Relaxed structures from a DFT study of gaseous SF2Br; name: bromodifluorosulfur

They can include metastable forms and fragments. An ion may have rearranged or come apart. Learned potentials proposed many of the starting structures.

The neutral form of SF2Br (1 Br, 2 F and 1 S atoms, doublet), relaxed in ωB97X-D3(BJ):
4
pbc="F F F"
S -0.313 -0.377 -0.262
F -1.624 0.653 -0.042
F 1.108 -1.045 -0.864
Br 0.829 0.769 1.168

The cation of SF2Br (1 Br, 2 F and 1 S atoms, charge +1, singlet), relaxed in ωB97X-D3(BJ):
4
pbc="F F F"
S -0.238 -0.513 0.174
F -1.241 0.317 -0.629
F 0.805 -0.734 -0.922
Br 0.675 0.929 1.378

The anion of SF2Br (1 Br, 2 F and 1 S atoms, charge -1, singlet), relaxed in ωB97X-D3(BJ):
4
pbc="F F F"
S -0.141 0.441 -0.142
F -1.628 0.585 -0.992
F -0.356 -1.161 -0.031
Br 2.125 0.136 1.165
